Relaxed surfaces of Co3Se4 (P-3m1)

Miller indices refer to the conventional cell with roughly a = 3.5 Å, c = 10.5 Å. A slab's termination, or an adsorbate's site, needn't be the most stable one. Unless it was free, the lattice is the bulk crystal's, which may come from another functional.

A (0001) slab (6 Co and 8 Se atoms), relaxed in r2SCAN+rVV10:
14
Lattice="3.5664 0 0 0 6.1686 0 0 0 21.7667" pbc="T T F"
Se 0 2.079 6.986
Se 1.783 5.163 6.986
Co 0 0.022 8.221
Co 1.783 3.106 8.221
Se 1.783 1.061 9.447
Se 0 4.146 9.447
Co 0 0.049 10.883
Co 1.783 3.133 10.883
Se 0 2.12 12.32
Se 1.783 5.205 12.32
Co 0 0.075 13.546
Co 1.783 3.159 13.546
Se 1.783 1.103 14.781
Se 0 4.187 14.781
